Relaxed surfaces of KLiAl2Si2 (P4/nmm)

Miller indices refer to the conventional cell with roughly a = 4.1 Å, c = 15.1 Å. A slab's termination, or an adsorbate's site, needn't be the most stable one. Unless it was free, the lattice is the bulk crystal's, which may come from another functional.

A (001) slab (4 Al, 2 K, 2 Li and 4 Si atoms), relaxed in RPBE:
12
Lattice="4.1138 0 0 0 4.1138 0 0 0 28.7757" pbc="T T F"
K 3.085 3.085 7.878
Si 1.028 1.028 9.508
Al 3.085 1.028 11.047
Al 1.028 3.085 11.047
Si 3.085 3.085 12.622
Li 1.028 1.028 13.467
Li 3.085 3.085 15.308
Si 1.028 1.028 16.153
Al 3.085 1.028 17.728
Al 1.028 3.085 17.728
Si 3.085 3.085 19.267
K 1.028 1.028 20.898

A (001) slab with H added as an adsorbate (8 Al, 1 H, 4 K, 4 Li and 8 Si atoms), relaxed in RPBE with the first 16 atoms held:
25
Lattice="4.1138 4.1138 0 -4.1138 4.1138 0 0 0 28.7757" pbc="T T F"
K -1.028 3.085 6.628
K 3.085 3.085 6.628
Si 1.028 1.028 8.258
Si 1.028 5.142 8.258
Al -1.028 1.028 9.797
Al -3.085 3.085 9.797
Al 1.028 3.085 9.797
Al -1.028 5.142 9.797
Si -1.028 3.085 11.372
Si 3.085 3.085 11.372
Li 1.028 1.028 12.217
Li 1.028 5.142 12.217
Li -1.028 3.085 14.058
Li 3.085 3.085 14.058
Si 1.028 1.028 14.903
Si 1.028 5.142 14.903
Al 1.069 3.085 16.441
Al 3.085 5.101 16.441
Al -1.028 5.182 16.441
Al 0.988 7.199 16.441
Si -1.028 3.084 17.831
Si -1.028 7.198 18.025
H -1.028 3.087 19.409
K 1.028 1.028 19.689
K 1.028 5.142 19.689

A (001) slab with H added as an adsorbate (8 Al, 1 H, 4 K, 4 Li and 8 Si atoms), relaxed in RPBE with the first 16 atoms held:
25
Lattice="4.1138 4.1138 0 -4.1138 4.1138 0 0 0 28.7757" pbc="T T F"
K -1.028 3.085 6.628
K 3.085 3.085 6.628
Si 1.028 1.028 8.258
Si 1.028 5.142 8.258
Al -1.028 1.028 9.797
Al -3.085 3.085 9.797
Al 1.028 3.085 9.797
Al -1.028 5.142 9.797
Si -1.028 3.085 11.372
Si 3.085 3.085 11.372
Li 1.028 1.028 12.217
Li 1.028 5.142 12.217
Li -1.028 3.085 14.058
Li 3.085 3.085 14.058
Si 1.028 1.028 14.903
Si 1.028 5.142 14.903
Al -1.028 1.029 16.501
Al -3.085 3.085 16.497
Al 1.028 3.085 16.501
Al -1.029 5.142 16.497
Si -1.031 3.088 18.006
Si -1.026 7.197 18.065
K 1.024 1.033 20.228
K 1.048 5.123 20.227
H -0.929 2.986 21.288

A (001) slab with OH added as an adsorbate (8 Al, 1 H, 4 K, 4 Li, 1 O and 8 Si atoms), relaxed in RPBE with the first 16 atoms held:
26
Lattice="4.1138 4.1138 0 -4.1138 4.1138 0 0 0 28.7757" pbc="T T F"
K -1.028 3.085 6.628
K 3.085 3.085 6.628
Si 1.028 1.028 8.258
Si 1.028 5.142 8.258
Al -1.028 1.028 9.797
Al -3.085 3.085 9.797
Al 1.028 3.085 9.797
Al -1.028 5.142 9.797
Si -1.028 3.085 11.372
Si 3.085 3.085 11.372
Li 1.028 1.028 12.217
Li 1.028 5.142 12.217
Li -1.028 3.085 14.058
Li 3.085 3.085 14.058
Si 1.028 1.028 14.903
Si 1.028 5.142 14.903
Al -1.029 1.03 16.529
Al -3.082 3.084 16.52
Al 1.024 3.084 16.52
Al -1.029 5.135 16.51
Si -1.029 3.096 18.068
Si -1.029 7.179 18.092
K 0.915 0.973 20.383
K 1.132 5.088 20.378
O -1.036 2.294 21.603
H -1.038 2.366 22.573

A (001) slab with OH added as an adsorbate (8 Al, 1 H, 4 K, 4 Li, 1 O and 8 Si atoms), relaxed in RPBE with the first 16 atoms held:
26
Lattice="4.1138 4.1138 0 -4.1138 4.1138 0 0 0 28.7757" pbc="T T F"
K -1.028 3.085 6.628
K 3.085 3.085 6.628
Si 1.028 1.028 8.258
Si 1.028 5.142 8.258
Al -1.028 1.028 9.797
Al -3.085 3.085 9.797
Al 1.028 3.085 9.797
Al -1.028 5.142 9.797
Si -1.028 3.085 11.372
Si 3.085 3.085 11.372
Li 1.028 1.028 12.217
Li 1.028 5.142 12.217
Li -1.028 3.085 14.058
Li 3.085 3.085 14.058
Si 1.028 1.028 14.903
Si 1.028 5.142 14.903
Al -1.028 1.034 16.516
Al -3.08 3.086 16.516
Al 1.024 3.086 16.524
Al -1.028 5.138 16.524
Si -1.034 3.08 18.066
Si 3.094 3.094 18.098
K 1.098 1.098 20.417
K 1.003 5.117 20.367
O -0.757 3.357 21.51
H -0.78 3.334 22.482

A (001) slab (8 Al, 4 K, 4 Li and 8 Si atoms), relaxed in RPBE with the first 16 atoms held:
24
Lattice="4.1138 4.1138 0 -4.1138 4.1138 0 0 0 28.7757" pbc="T T F"
K -1.028 3.085 6.628
K 3.085 3.085 6.628
Si 1.028 1.028 8.258
Si 1.028 5.142 8.258
Al -1.028 1.028 9.797
Al -3.085 3.085 9.797
Al 1.028 3.085 9.797
Al -1.028 5.142 9.797
Si -1.028 3.085 11.372
Si 3.085 3.085 11.372
Li 1.028 1.028 12.217
Li 1.028 5.142 12.217
Li -1.028 3.085 14.058
Li 3.085 3.085 14.058
Si 1.028 1.028 14.903
Si 1.028 5.142 14.903
Al -1.028 1.028 16.477
Al -3.085 3.085 16.477
Al 1.028 3.085 16.477
Al -1.028 5.142 16.477
Si -1.029 3.085 18.019
Si 3.085 3.085 18.019
K 1.028 1.028 19.65
K 1.028 5.142 19.65
